Relaxed structures from a DFT study of interstitial H in amorphous In-Ga-Zn oxide (In:Ga:Zn = 2:1:2)

They can include metastable forms and reference structures, such as a clean host or a free molecule. Learned potentials proposed many of the starting structures, and made any amorphous part.

A periodic cell (Ga14HIn28O91Zn28, charge +1), relaxed in r2SCAN:
162
Lattice="12.817 0 0 0 12.817 0 0 0 12.817" pbc="T T T"
Zn 6.242 0.764 0.011
O 2.15 5.975 0.097
Ga 3.208 7.522 0.073
Zn 8.428 7.871 0.05
In 3.515 1.782 0.221
O 2.272 9.049 0.175
Ga 0.653 12.786 0.162
O 5.862 9.05 0.361
O 7.03 11.841 0.611
O 7.731 6.179 0.723
Zn 10.631 10.947 0.666
O 8.821 9.614 0.755
O 11.939 9.465 0.924
O 11.891 12.459 0.953
O 2.112 0.512 1.173
O 2.526 3.379 1.17
Zn 11.006 7.776 1.254
O 4.102 11.14 1.258
O 9.185 1.373 1.406
O 5.267 1.851 1.405
O 12.32 2.775 1.352
Zn 5.924 7.399 1.384
Ga 5.837 10.576 1.395
Zn 11.121 4.367 1.463
O 12.101 6.085 1.49
Zn 11.171 1.193 1.735
O 3.969 7.074 1.723
Zn 2.98 5.222 1.793
Zn 8.243 12.434 2.008
Ga 1.124 2.986 2.223
Ga 2.888 12.024 2.277
Zn 0.174 9.643 2.534
O 9.731 11.219 2.562
Ga 5.662 3.023 2.706
O 9.717 7.848 2.677
Ga 8.809 9.545 2.719
O 7.329 3.716 2.805
H 5.24 5.499 2.756
In 8.197 5.74 2.79
O 6.98 10.17 2.792
O 1.303 11.234 2.757
O 4.655 4.719 2.859
O 9.92 4.217 2.963
O 1.247 8.155 3.029
O 1.388 4.696 3.174
O 6.575 7.094 3.165
In 0.288 6.439 3.32
Zn 3.176 8.094 3.303
In 8.791 2.282 3.373
O 7.616 0.465 3.62
O 10.678 1.17 3.634
O 1.346 2.022 3.809
O 3.496 12.579 3.885
O 4.227 9.548 3.966
In 6.231 8.96 4.302
O 12.092 10.261 4.332
In 10.658 11.941 4.285
O 5.16 2.608 4.444
Ga 0.773 11.481 4.478
Zn 12.3 1.683 4.574
Zn 10.134 7.667 4.618
O 8.725 9.249 4.678
In 3.332 1.638 4.752
O 8.915 6.089 4.799
O 11.736 6.109 4.809
O 3.24 6.777 4.788
Zn 1.078 3.887 4.96
In 10.276 4.473 5.053
In 4.287 5.021 5.052
Ga 7.365 12.311 5.163
O 12.492 12.738 5.253
In 3.85 11.066 5.393
O 8.755 2.921 5.457
O 12.126 3.347 5.473
O 6.108 10.988 5.533
Zn 6.738 3.087 5.713
O 2.822 3.548 5.682
O 6.267 5.061 5.679
O 1.722 10.746 5.83
O 9.152 11.976 5.761
Zn 7.464 6.648 5.868
O 6.192 8.038 6.132
O 3.757 0.332 6.416
O 7.129 0.869 6.421
O 10.949 8.255 6.365
In 0.024 9.515 6.455
In 9.553 9.948 6.508
O 0.962 7.66 6.58
In 3.077 7.599 6.72
In 12.105 6.443 6.899
O 3.844 9.62 7.094
In 8.988 1.464 7.166
O 11.006 1.58 7.228
O 10.678 4.768 7.185
O 3.908 5.677 7.223
O 11.365 10.876 7.213
Zn 12.022 12.722 7.279
In 5.974 9.676 7.443
O 5.741 3.091 7.461
Ga 11.887 3.203 7.485
O 0.584 4.447 7.529
In 5.405 0.986 7.572
Zn 2.458 0.631 7.82
In 2.656 4.068 7.79
In 5.944 5.195 7.813
O 7.855 6.221 7.876
O 8.088 9.871 7.973
O 0.636 0.747 8.216
O 5.731 11.692 8.318
O 3.307 2.272 8.533
O 8.473 2.89 8.667
In 9.21 4.766 8.655
O 0.642 9.686 8.755
O 2.788 7.82 8.932
In 2.791 9.998 8.931
O 12.307 6.479 9.063
O 6.048 8.28 9.064
Zn 11.502 10.174 9.112
Zn 7.605 11.464 9.08
O 8.831 0.138 9.206
In 8.174 8.009 9.221
O 2.796 12.099 9.28
O 11.835 3.458 9.401
O 10.237 8.748 9.365
Ga 0.299 4.839 9.536
Zn 0.928 7.826 9.475
O 5.825 1.235 9.642
O 2.176 5.024 9.708
O 5.207 5.006 9.707
In 4.754 3 9.894
Zn 3.793 6.381 9.897
O 11.669 11.921 9.9
Zn 7.727 1.688 9.977
In 0.838 12.597 10.071
O 9.249 6.008 10.272
In 4.88 12.128 10.253
In 10.978 7.302 10.587
Ga 10.135 12.65 10.553
O 4.007 10.194 10.704
O 6.739 11.052 10.804
In 5.655 8.868 11.036
O 7.84 8.699 11.218
O 0.105 7.823 11.327
O 10.335 1.459 11.409
In 11.94 2.788 11.465
O 3.628 3.166 11.548
O 0.18 4.606 11.497
O 4.378 7.253 11.52
O 0.585 1.253 11.595
Zn 2.253 4.425 11.705
O 9.581 11.48 11.848
O 7.465 1.959 11.861
O 1.224 11.35 11.888
O 4.514 0.247 12.03
Ga 7.991 10.577 12.114
Zn 9.036 5.429 12.197
Zn 0.515 9.467 12.353
Zn 3.139 10.682 12.406
O 10.236 7.023 12.484
Ga 9.091 2.209 12.599
O 10.056 3.823 12.623
Zn 0.258 6.285 12.621

A periodic cell (Ga14HIn28O91Zn28, charge +1), relaxed in HSE06:
162
Lattice="12.817 0 0 0 12.817 0 0 0 12.817" pbc="T T T"
Zn 6.269 0.782 0.007
Zn 8.421 7.865 0.037
O 2.147 5.939 0.091
Ga 3.203 7.487 0.057
O 2.266 9.01 0.148
Ga 0.659 12.785 0.153
In 3.533 1.781 0.266
O 5.848 9.047 0.359
O 7.028 11.844 0.623
O 7.739 6.168 0.726
Zn 10.643 10.952 0.673
O 8.8 9.605 0.753
O 11.94 9.458 0.928
O 11.907 12.466 0.958
O 2.125 0.494 1.159
Zn 10.99 7.774 1.236
O 4.104 11.153 1.249
O 2.618 3.339 1.318
O 9.201 1.385 1.406
O 5.307 1.889 1.383
O 12.359 2.779 1.437
Zn 5.906 7.387 1.379
Ga 5.837 10.574 1.388
Zn 11.133 4.343 1.467
O 12.093 6.081 1.474
Zn 11.192 1.201 1.742
O 3.949 7.063 1.715
Zn 3.013 5.211 1.802
Zn 8.254 12.438 2.013
Ga 1.155 3 2.29
Ga 2.892 12.021 2.285
Zn 0.178 9.642 2.54
O 9.732 11.207 2.552
Ga 5.662 3.04 2.708
O 9.706 7.842 2.66
Ga 8.802 9.538 2.713
O 7.333 3.715 2.841
H 5.286 5.522 2.834
In 8.182 5.736 2.789
O 6.969 10.148 2.788
O 1.312 11.229 2.76
O 4.691 4.749 2.918
O 9.914 4.22 2.963
O 1.225 8.134 3.036
O 1.385 4.719 3.212
O 6.552 7.074 3.159
In 0.256 6.428 3.296
Zn 3.155 8.102 3.31
In 8.802 2.279 3.37
O 7.641 0.466 3.631
O 10.677 1.159 3.636
O 1.364 2.035 3.875
O 3.461 12.581 3.905
O 4.222 9.559 3.959
In 6.212 8.954 4.288
O 12.101 10.269 4.331
In 10.671 11.931 4.259
O 5.174 2.549 4.414
Ga 0.781 11.484 4.476
Zn 12.293 1.684 4.579
Zn 10.109 7.664 4.606
O 8.733 9.233 4.665
In 3.347 1.644 4.778
O 8.893 6.085 4.794
O 11.73 6.117 4.803
O 3.255 6.832 4.833
Zn 1.083 3.894 4.995
In 10.267 4.491 5.037
In 4.266 5.077 5.075
Ga 7.397 12.29 5.161
O 12.489 12.732 5.238
O 8.75 2.936 5.446
In 3.852 11.068 5.388
O 12.106 3.358 5.463
O 6.1 11.003 5.529
Zn 6.725 3.104 5.643
O 2.852 3.58 5.688
O 6.233 5.072 5.691
O 9.176 11.911 5.708
O 1.724 10.736 5.818
Zn 7.443 6.64 5.889
O 6.221 8.079 6.12
O 3.77 0.35 6.437
O 10.951 8.261 6.354
In 0.025 9.528 6.444
O 7.198 0.802 6.46
In 9.555 9.936 6.49
O 0.952 7.682 6.615
In 3.066 7.624 6.752
In 12.091 6.468 6.881
O 3.848 9.637 7.102
In 8.987 1.536 7.171
O 10.999 1.594 7.222
O 10.662 4.79 7.171
O 11.368 10.862 7.207
O 3.912 5.701 7.254
Zn 12.017 12.724 7.257
O 5.76 3.039 7.381
Ga 11.87 3.229 7.449
In 5.981 9.695 7.432
O 0.583 4.462 7.494
In 5.453 0.959 7.551
In 2.651 4.104 7.786
In 5.937 5.101 7.817
Zn 2.482 0.646 7.869
O 7.804 6.207 7.9
O 8.096 9.876 7.958
O 0.643 0.677 8.224
O 5.735 11.691 8.333
O 3.263 2.324 8.546
In 9.198 4.796 8.636
O 8.471 2.925 8.671
O 0.661 9.709 8.772
O 2.792 7.842 8.937
In 2.806 10.011 8.938
O 12.293 6.487 9.04
O 6.05 8.325 9.066
Zn 11.496 10.167 9.096
Zn 7.614 11.467 9.08
O 8.829 0.149 9.233
In 8.156 8.033 9.218
O 2.809 12.098 9.311
O 11.85 3.458 9.358
O 10.22 8.737 9.361
Ga 0.282 4.855 9.503
Zn 0.918 7.84 9.456
O 5.811 1.252 9.619
O 5.166 4.927 9.69
O 2.149 5.056 9.687
In 4.681 2.945 9.947
Zn 3.816 6.384 9.868
O 11.654 11.894 9.926
Zn 7.719 1.698 9.972
In 0.823 12.552 10.07
O 9.265 5.994 10.262
In 4.894 12.127 10.266
In 10.966 7.3 10.571
Ga 10.129 12.643 10.565
O 4.019 10.201 10.712
O 6.749 11.06 10.814
In 5.652 8.872 11.04
O 7.823 8.695 11.21
O 0.086 7.803 11.314
O 10.347 1.458 11.403
In 11.945 2.766 11.383
O 0.158 4.587 11.462
O 4.382 7.246 11.507
O 0.559 1.228 11.572
O 3.546 3.139 11.577
Zn 2.224 4.445 11.647
O 7.493 1.976 11.856
O 1.218 11.339 11.892
O 9.576 11.485 11.869
O 4.548 0.312 12.001
Ga 7.99 10.582 12.126
Zn 9.052 5.42 12.196
Zn 0.505 9.445 12.35
Zn 3.125 10.649 12.412
O 10.228 7.03 12.461
Ga 9.114 2.212 12.597
O 10.079 3.815 12.618
Zn 0.253 6.262 12.604

A periodic cell (Ga14HIn28O91Zn28, charge +1), relaxed in r2SCAN:
162
Lattice="12.817 0 0 0 12.817 0 0 0 12.817" pbc="T T T"
Zn 6.204 0.693 0.009
Zn 8.37 7.906 0.025
In 3.51 1.765 0.139
O 2.197 5.977 0.113
Ga 3.249 7.516 0.109
Ga 0.691 12.755 0.142
O 2.377 9.085 0.17
O 5.908 8.993 0.414
Zn 10.683 10.973 0.593
O 7.042 11.794 0.65
O 8.882 9.639 0.671
O 7.663 6.249 0.783
O 2.329 3.355 0.879
O 11.933 9.466 0.885
O 11.914 12.474 0.922
O 2.155 0.467 1.139
O 12.22 2.796 1.166
Zn 10.99 7.787 1.217
O 4.158 11.145 1.317
O 9.175 1.377 1.402
O 5.222 1.77 1.368
Zn 11.04 4.396 1.398
O 12.048 6.098 1.449
Zn 5.892 7.277 1.386
Ga 5.866 10.518 1.438
Zn 11.156 1.195 1.695
Zn 3.009 5.098 1.738
O 3.972 7.096 1.8
Zn 8.283 12.447 1.997
Ga 1.032 2.987 2.068
Ga 2.869 11.988 2.275
Ga 8.85 9.567 2.548
Zn 0.052 9.656 2.568
O 9.765 11.205 2.562
Ga 5.568 2.958 2.694
O 9.769 7.97 2.742
O 1.271 11.172 2.686
O 7.27 3.66 2.826
O 4.46 4.44 2.807
In 8.146 5.626 2.775
O 7.07 10.075 2.817
O 9.893 4.221 2.949
O 1.315 4.676 3.046
O 1.177 8.163 2.961
Zn 3.076 8.32 3.235
In 0.27 6.422 3.271
O 6.472 7.026 3.278
In 8.78 2.257 3.378
O 10.699 1.176 3.607
O 1.278 2.025 3.617
O 7.696 0.407 3.651
O 4.262 9.678 3.908
O 3.13 12.528 3.992
In 4.894 5.892 4.199
In 10.728 11.953 4.275
O 5.313 2.193 4.374
In 6.224 9.037 4.385
O 12.12 10.287 4.351
Ga 0.886 11.53 4.44
Zn 12.332 1.711 4.53
Zn 10.206 7.625 4.635
In 3.348 1.636 4.738
O 3.296 6.995 4.718
Zn 1.148 3.829 4.815
O 8.785 5.994 4.809
O 11.689 6.149 4.771
In 10.289 4.461 5.049
O 8.57 8.887 5.083
H 7.281 5.289 5.198
Ga 7.432 12.281 5.205
O 12.565 12.765 5.218
O 12.153 3.385 5.442
O 8.745 2.928 5.452
O 6.369 5.005 5.465
O 6.147 10.966 5.549
In 3.853 11.094 5.458
Zn 6.66 2.925 5.6
O 9.196 11.799 5.685
O 2.659 3.275 5.753
O 1.733 10.707 5.816
Zn 7.868 7.265 6.037
O 6.031 7.956 6.154
O 3.832 0.297 6.424
O 11.028 8.234 6.402
In 0.071 9.509 6.446
O 7.227 0.804 6.496
O 1.024 7.649 6.551
In 9.633 9.919 6.619
In 3.138 7.59 6.728
In 12.202 6.405 6.897
O 3.857 9.637 7.12
In 9.016 1.584 7.225
O 11.04 1.604 7.191
O 10.7 4.776 7.184
O 3.958 5.721 7.184
O 11.434 10.891 7.24
Zn 12.078 12.75 7.234
O 5.914 3.162 7.405
Ga 11.954 3.22 7.465
O 0.615 4.527 7.51
In 5.97 9.672 7.493
In 5.432 1.055 7.557
In 5.958 5.302 7.629
In 2.731 4.09 7.658
Zn 2.511 0.688 7.801
O 7.894 6.324 7.781
O 8.089 9.878 8.018
O 0.686 0.762 8.193
O 5.766 11.709 8.296
O 3.46 2.302 8.459
In 9.194 4.848 8.611
O 8.556 2.95 8.763
O 0.671 9.665 8.778
O 2.821 7.816 8.963
In 2.801 9.991 8.955
O 12.342 6.47 9.092
O 6.067 8.275 9.093
Zn 11.569 10.202 9.146
Zn 7.629 11.53 9.057
O 8.881 0.188 9.199
In 8.198 8.055 9.28
O 2.825 12.104 9.25
O 11.977 3.403 9.386
O 10.27 8.794 9.403
Ga 0.389 4.826 9.521
Zn 0.967 7.809 9.512
O 5.854 1.278 9.621
O 5.362 5.088 9.601
O 2.269 4.961 9.684
In 4.85 3.108 9.834
Zn 3.868 6.363 9.871
O 11.707 11.953 9.933
Zn 7.739 1.698 9.993
In 0.885 12.604 10.045
O 9.196 6.108 10.226
In 4.897 12.154 10.196
In 11.017 7.314 10.595
Ga 10.177 12.717 10.551
O 4.048 10.205 10.697
O 6.769 11.146 10.79
In 5.638 8.86 11.067
O 7.81 8.774 11.228
O 10.381 1.516 11.44
O 0.131 7.816 11.367
In 12.042 2.773 11.482
O 3.807 3.218 11.543
O 0.221 4.619 11.481
O 0.677 1.238 11.583
O 4.42 7.211 11.551
Zn 2.315 4.383 11.72
O 9.589 11.557 11.844
O 7.459 1.876 11.876
O 1.261 11.33 11.866
O 4.46 0.14 12.017
Zn 8.961 5.486 12.145
Ga 8.001 10.647 12.079
Zn 0.595 9.453 12.398
Zn 3.21 10.77 12.403
O 10.165 7.051 12.466
Ga 9.072 2.228 12.595
O 9.895 3.896 12.635
Zn 0.308 6.258 12.629

A periodic cell (Ga14HIn28O91Zn28, charge +1), relaxed in HSE06:
162
Lattice="12.817 0 0 0 12.817 0 0 0 12.817" pbc="T T T"
Zn 8.356 7.914 0.009
O 2.191 5.954 0.112
Ga 3.249 7.484 0.104
Ga 0.708 12.741 0.141
In 3.522 1.755 0.166
O 2.358 9.038 0.155
O 5.907 8.988 0.406
Zn 10.694 10.982 0.598
O 8.87 9.641 0.658
O 7.038 11.798 0.658
O 7.665 6.257 0.797
O 2.334 3.329 0.911
O 11.94 9.465 0.893
O 11.94 12.47 0.936
O 2.176 0.438 1.131
O 12.223 2.797 1.178
Zn 10.969 7.793 1.198
O 4.152 11.125 1.307
O 9.175 1.394 1.396
O 5.245 1.798 1.353
Zn 11.03 4.385 1.387
O 12.033 6.102 1.43
Zn 5.888 7.275 1.393
Ga 5.866 10.516 1.422
Zn 11.158 1.195 1.678
Zn 3.004 5.077 1.742
O 3.964 7.092 1.797
Zn 8.276 12.466 2
Ga 1.024 2.985 2.083
Ga 2.895 11.988 2.295
Ga 8.842 9.575 2.524
O 9.752 11.212 2.545
Zn 0.082 9.657 2.564
Ga 5.574 2.97 2.688
O 9.775 8 2.74
O 1.308 11.174 2.734
O 7.277 3.659 2.846
O 4.485 4.462 2.795
In 8.134 5.618 2.779
O 7.061 10.055 2.81
O 9.889 4.232 2.953
O 1.161 8.142 2.999
O 1.297 4.68 3.052
In 0.236 6.41 3.244
O 6.473 7.031 3.282
Zn 3.068 8.297 3.259
In 8.797 2.263 3.374
O 10.693 1.167 3.592
O 1.268 2.024 3.629
O 7.714 0.421 3.666
O 4.244 9.677 3.929
O 3.261 12.558 3.972
In 4.909 5.903 4.182
O 12.1 10.292 4.338
In 10.711 11.951 4.251
O 5.309 2.214 4.361
In 6.204 9.061 4.387
Zn 12.317 1.709 4.525
Ga 0.825 11.499 4.46
Zn 10.196 7.636 4.637
In 3.371 1.636 4.77
Zn 1.143 3.814 4.815
O 8.77 5.988 4.802
O 11.687 6.157 4.769
O 3.333 6.99 4.753
In 10.283 4.48 5.041
O 8.589 8.863 5.12
H 7.271 5.303 5.204
Ga 7.453 12.275 5.208
O 12.53 12.76 5.215
O 8.755 2.937 5.441
O 12.133 3.389 5.435
O 6.359 5.029 5.468
O 6.147 10.981 5.544
In 3.843 11.104 5.456
Zn 6.671 2.941 5.558
O 9.205 11.749 5.649
O 2.655 3.269 5.757
O 1.722 10.723 5.822
Zn 7.837 7.262 6.039
O 6.025 8.004 6.147
O 3.841 0.303 6.448
O 11.064 8.241 6.41
O 7.273 0.773 6.521
In 0.087 9.511 6.488
O 1.042 7.662 6.593
In 9.647 9.907 6.621
In 3.157 7.597 6.745
In 12.212 6.418 6.885
O 3.857 9.651 7.125
In 9.018 1.632 7.224
O 11.034 1.621 7.198
O 10.689 4.795 7.179
O 3.957 5.732 7.244
O 11.436 10.881 7.249
Zn 12.07 12.757 7.227
O 5.923 3.125 7.352
Ga 11.937 3.246 7.444
In 5.468 1.037 7.544
O 0.607 4.546 7.485
In 5.975 9.694 7.489
In 2.715 4.106 7.649
In 5.946 5.234 7.635
O 7.847 6.313 7.784
Zn 2.534 0.691 7.854
O 8.099 9.887 8.012
O 0.697 0.687 8.211
O 5.772 11.712 8.307
O 3.434 2.339 8.462
In 9.174 4.878 8.587
O 8.553 2.984 8.751
O 0.687 9.682 8.797
O 2.829 7.831 8.97
In 2.823 9.99 8.964
O 12.335 6.467 9.083
O 6.074 8.312 9.092
Zn 7.644 11.542 9.054
O 8.89 0.209 9.218
Zn 11.561 10.205 9.15
In 8.187 8.078 9.279
O 2.842 12.089 9.284
O 12.012 3.389 9.36
O 10.259 8.789 9.403
Ga 0.385 4.831 9.506
Zn 0.964 7.812 9.495
O 5.844 1.29 9.6
O 5.354 5.028 9.599
O 2.252 4.964 9.677
In 4.801 3.074 9.86
Zn 3.872 6.343 9.851
Zn 7.734 1.714 9.978
O 11.698 11.938 9.97
In 0.881 12.553 10.05
O 9.192 6.118 10.203
In 4.913 12.148 10.21
In 11.004 7.311 10.577
Ga 10.175 12.727 10.568
O 4.068 10.203 10.708
O 6.79 11.182 10.793
In 5.631 8.841 11.067
O 7.791 8.785 11.218
O 10.399 1.531 11.449
In 12.076 2.737 11.429
O 0.109 7.797 11.352
O 0.211 4.591 11.468
O 4.417 7.198 11.541
O 0.678 1.203 11.571
O 3.768 3.193 11.556
Zn 2.293 4.367 11.718
O 7.479 1.893 11.862
O 1.258 11.309 11.872
O 9.588 11.576 11.864
O 4.494 0.184 11.999
Zn 8.947 5.497 12.132
Ga 8.002 10.663 12.081
O 10.148 7.064 12.44
Zn 0.58 9.428 12.386
Zn 3.194 10.715 12.411
Ga 9.08 2.247 12.591
O 9.863 3.916 12.647
Zn 0.304 6.238 12.612
Zn 6.224 0.713 12.811

A periodic cell (Ga14HIn28O91Zn28, charge +1), relaxed in r2SCAN:
162
Lattice="12.817 0 0 0 12.817 0 0 0 12.817" pbc="T T T"
Zn 6.232 0.849 0.029
Ga 3.306 7.473 0.123
In 3.469 1.724 0.167
O 2.261 5.936 0.236
O 2.362 8.992 0.221
Ga 0.652 12.716 0.159
O 5.92 9.164 0.323
O 7.032 11.912 0.592
O 7.785 6.254 0.729
Zn 10.626 10.899 0.652
O 8.825 9.642 0.767
O 2.204 3.217 0.927
O 11.974 9.448 0.911
O 11.89 12.403 0.952
O 2.091 0.457 1.188
O 12.179 2.695 1.252
Zn 11.074 7.745 1.264
O 4.097 11.145 1.28
O 9.12 1.391 1.398
O 5.194 1.933 1.379
Zn 6.237 7.566 1.355
Ga 5.85 10.661 1.395
Zn 11.081 4.369 1.454
O 12.132 6.048 1.489
Zn 11.073 1.1 1.707
Zn 2.798 4.851 1.782
O 4.231 7.297 1.802
Zn 8.225 12.422 2.036
Ga 0.965 2.795 2.167
H 4.391 6.383 2.164
Ga 2.88 12.005 2.313
Ga 5.548 3.223 2.606
Zn 0.116 9.643 2.578
O 9.74 11.229 2.563
O 4.444 4.771 2.723
O 9.839 7.928 2.704
Ga 8.822 9.548 2.737
O 7.28 3.771 2.769
In 8.178 5.737 2.816
O 7.003 10.287 2.795
O 1.319 11.188 2.815
O 9.902 4.221 2.971
O 1.23 8.13 2.961
O 1.245 4.548 3.101
O 6.823 7.342 3.154
In 0.324 6.393 3.323
In 8.735 2.31 3.352
Zn 3.098 8.24 3.394
O 7.621 0.475 3.64
O 10.64 1.168 3.62
O 1.292 1.937 3.777
O 3.514 12.603 3.894
O 4.224 9.624 4.002
In 6.255 9.076 4.32
In 10.634 11.941 4.295
O 5.15 2.709 4.378
O 12.083 10.254 4.36
Ga 0.753 11.485 4.515
Zn 12.234 1.668 4.598
Zn 10.174 7.688 4.628
In 3.366 1.671 4.719
O 3.169 6.805 4.742
O 8.729 9.284 4.699
O 8.949 6.112 4.806
O 11.781 6.088 4.824
Zn 1.053 3.811 4.923
In 4.283 5.054 4.87
In 10.285 4.48 5.064
Ga 7.378 12.329 5.184
O 12.449 12.729 5.276
O 8.738 2.952 5.44
In 3.846 11.122 5.442
O 12.111 3.329 5.498
Zn 6.715 3.147 5.641
O 2.808 3.562 5.621
O 6.249 5.13 5.586
O 6.116 11.015 5.556
Zn 7.461 6.712 5.809
O 9.159 11.989 5.794
O 1.713 10.768 5.87
O 6.161 8.07 6.118
O 3.766 0.376 6.415
O 7.133 0.885 6.43
O 10.969 8.245 6.383
In 0.03 9.515 6.502
In 9.571 9.952 6.526
O 0.982 7.671 6.612
In 3.098 7.61 6.704
In 12.14 6.422 6.911
O 3.902 5.69 7.139
O 3.848 9.636 7.104
In 8.98 1.506 7.155
O 10.69 4.761 7.214
O 10.998 1.586 7.255
O 11.372 10.871 7.252
Zn 12.006 12.725 7.307
O 5.762 3.135 7.403
Ga 11.895 3.198 7.527
O 0.598 4.448 7.536
In 5.982 9.687 7.461
In 5.412 1.037 7.569
In 2.679 4.091 7.734
In 5.924 5.244 7.72
Zn 2.468 0.663 7.83
O 7.846 6.256 7.831
O 8.104 9.873 7.987
O 0.644 0.736 8.22
O 5.745 11.714 8.312
O 3.334 2.308 8.519
In 9.162 4.801 8.626
O 8.481 2.909 8.673
O 0.658 9.681 8.794
O 2.828 7.816 8.938
In 2.802 9.999 8.941
O 12.355 6.456 9.078
O 6.064 8.282 9.064
Zn 7.623 11.482 9.075
O 8.84 0.159 9.227
In 8.199 8.011 9.224
Zn 11.509 10.178 9.153
O 2.814 12.109 9.274
O 11.924 3.412 9.445
O 10.275 8.735 9.384
Zn 0.973 7.807 9.484
O 5.82 1.27 9.635
Ga 0.353 4.813 9.554
O 5.244 5.049 9.642
O 2.228 5.005 9.717
In 4.777 3.058 9.884
Zn 3.833 6.392 9.906
O 11.676 11.931 9.921
Zn 7.727 1.699 9.973
In 0.854 12.571 10.068
O 9.248 6.046 10.248
In 4.895 12.138 10.241
In 11.04 7.279 10.58
Ga 10.141 12.668 10.573
O 4.019 10.194 10.703
O 6.743 11.058 10.788
In 5.678 8.884 11.025
O 7.864 8.715 11.209
O 0.182 7.771 11.354
O 10.362 1.464 11.455
In 11.998 2.765 11.537
O 0.24 4.601 11.525
O 0.631 1.204 11.608
O 3.749 3.216 11.6
O 4.443 7.233 11.55
Zn 2.273 4.373 11.721
O 7.458 2.01 11.847
O 9.579 11.475 11.843
O 1.253 11.292 11.892
O 4.529 0.221 12.032
Ga 7.97 10.607 12.125
Zn 9.027 5.455 12.169
Zn 0.592 9.407 12.395
Zn 3.175 10.655 12.42
O 10.302 7.007 12.476
Ga 9.083 2.241 12.591
O 10.022 3.86 12.613
Zn 0.346 6.258 12.657
Zn 8.568 7.913 12.81

A periodic cell (Ga14HIn28O91Zn28, charge +1), relaxed in HSE06:
162
Lattice="12.817 0 0 0 12.817 0 0 0 12.817" pbc="T T T"
Zn 6.245 0.86 0.028
Ga 3.312 7.453 0.109
In 3.479 1.718 0.189
O 2.26 5.923 0.22
O 2.363 8.965 0.204
Ga 0.66 12.709 0.155
O 5.916 9.159 0.328
O 7.033 11.915 0.608
O 7.78 6.255 0.738
Zn 10.638 10.9 0.665
O 8.81 9.638 0.771
O 11.983 9.443 0.916
O 2.218 3.197 0.964
O 11.908 12.408 0.961
O 2.11 0.433 1.172
Zn 11.055 7.75 1.239
O 12.185 2.702 1.283
O 4.107 11.155 1.281
O 9.123 1.406 1.401
O 5.206 1.962 1.365
Zn 11.066 4.357 1.442
Zn 6.221 7.554 1.362
Ga 5.857 10.656 1.393
O 12.116 6.047 1.465
Zn 11.079 1.106 1.701
Zn 2.793 4.849 1.779
O 4.217 7.274 1.797
Zn 8.23 12.425 2.051
Ga 0.962 2.817 2.19
H 4.383 6.37 2.163
Ga 2.889 12.001 2.322
Ga 5.539 3.23 2.612
Zn 0.133 9.636 2.581
O 9.742 11.221 2.56
O 4.432 4.774 2.743
O 9.842 7.931 2.694
Ga 8.821 9.543 2.74
O 7.27 3.771 2.816
In 8.155 5.734 2.821
O 7.001 10.276 2.798
O 1.332 11.18 2.818
O 9.889 4.226 2.972
O 1.219 8.105 2.982
O 1.236 4.574 3.106
O 6.816 7.342 3.16
In 8.747 2.308 3.35
In 0.275 6.389 3.293
Zn 3.092 8.238 3.412
O 10.641 1.157 3.617
O 7.636 0.483 3.658
O 1.295 1.965 3.798
O 3.467 12.608 3.921
O 4.222 9.634 4.004
In 6.244 9.08 4.316
In 10.66 11.93 4.27
O 5.14 2.677 4.359
O 12.098 10.259 4.359
Ga 0.768 11.481 4.514
Zn 12.229 1.669 4.598
Zn 10.147 7.685 4.624
In 3.368 1.675 4.749
O 8.738 9.261 4.695
O 8.93 6.103 4.803
O 11.781 6.086 4.825
O 3.197 6.843 4.789
Zn 1.051 3.819 4.923
In 4.257 5.081 4.874
In 10.28 4.495 5.051
Ga 7.42 12.307 5.188
O 12.461 12.726 5.258
O 8.734 2.967 5.43
In 3.851 11.122 5.446
O 12.096 3.338 5.491
Zn 6.709 3.18 5.57
O 2.814 3.583 5.621
O 6.209 5.145 5.583
O 6.116 11.027 5.553
O 9.192 11.919 5.737
Zn 7.439 6.708 5.82
O 1.72 10.754 5.862
O 6.183 8.109 6.114
O 3.788 0.387 6.433
O 10.98 8.246 6.375
O 7.215 0.806 6.488
In 0.038 9.522 6.498
In 9.582 9.94 6.514
In 3.097 7.621 6.739
O 0.979 7.684 6.653
In 12.135 6.438 6.902
O 3.855 9.645 7.117
In 8.984 1.586 7.165
O 10.995 1.601 7.249
O 10.674 4.777 7.207
O 3.899 5.697 7.166
O 11.383 10.859 7.246
O 5.807 3.089 7.334
Zn 12.01 12.73 7.285
In 5.465 1.013 7.547
Ga 11.88 3.224 7.505
O 0.587 4.469 7.514
In 5.993 9.703 7.457
In 2.657 4.122 7.731
In 5.912 5.172 7.713
O 7.797 6.242 7.84
Zn 2.499 0.672 7.878
O 8.118 9.878 7.975
O 0.66 0.672 8.227
O 5.753 11.71 8.327
O 3.311 2.357 8.509
In 9.146 4.834 8.61
O 8.495 2.942 8.693
O 0.679 9.699 8.809
O 2.834 7.827 8.947
In 2.82 10.004 8.952
O 12.339 6.456 9.069
O 6.076 8.324 9.071
Zn 11.51 10.179 9.141
Zn 7.638 11.485 9.078
In 8.189 8.033 9.226
O 8.844 0.168 9.267
O 2.829 12.103 9.304
O 11.946 3.403 9.419
O 10.264 8.733 9.381
Ga 0.34 4.822 9.542
Zn 0.964 7.816 9.465
O 5.809 1.283 9.61
O 5.22 4.989 9.621
O 2.204 5.018 9.712
In 4.728 3.02 9.905
Zn 3.848 6.385 9.895
Zn 7.721 1.703 9.972
O 11.668 11.913 9.95
In 0.848 12.53 10.068
O 9.242 6.059 10.23
In 4.91 12.134 10.25
In 11.027 7.285 10.566
Ga 10.143 12.666 10.596
O 4.034 10.198 10.711
O 6.756 11.069 10.801
In 5.684 8.891 11.032
O 7.856 8.721 11.205
O 0.162 7.759 11.342
O 10.378 1.466 11.47
In 12.013 2.738 11.485
O 0.224 4.575 11.511
O 4.455 7.231 11.542
O 0.62 1.178 11.591
O 3.705 3.189 11.604
Zn 2.254 4.367 11.707
O 7.474 2.017 11.846
O 1.252 11.281 11.894
O 9.581 11.482 11.869
O 4.552 0.26 12.011
Ga 7.975 10.617 12.138
Zn 9.018 5.461 12.158
Zn 0.589 9.391 12.389
Zn 3.171 10.633 12.428
O 10.285 7.016 12.451
Ga 9.092 2.249 12.592
O 10.005 3.869 12.61
Zn 0.342 6.241 12.637
Zn 8.555 7.917 12.803
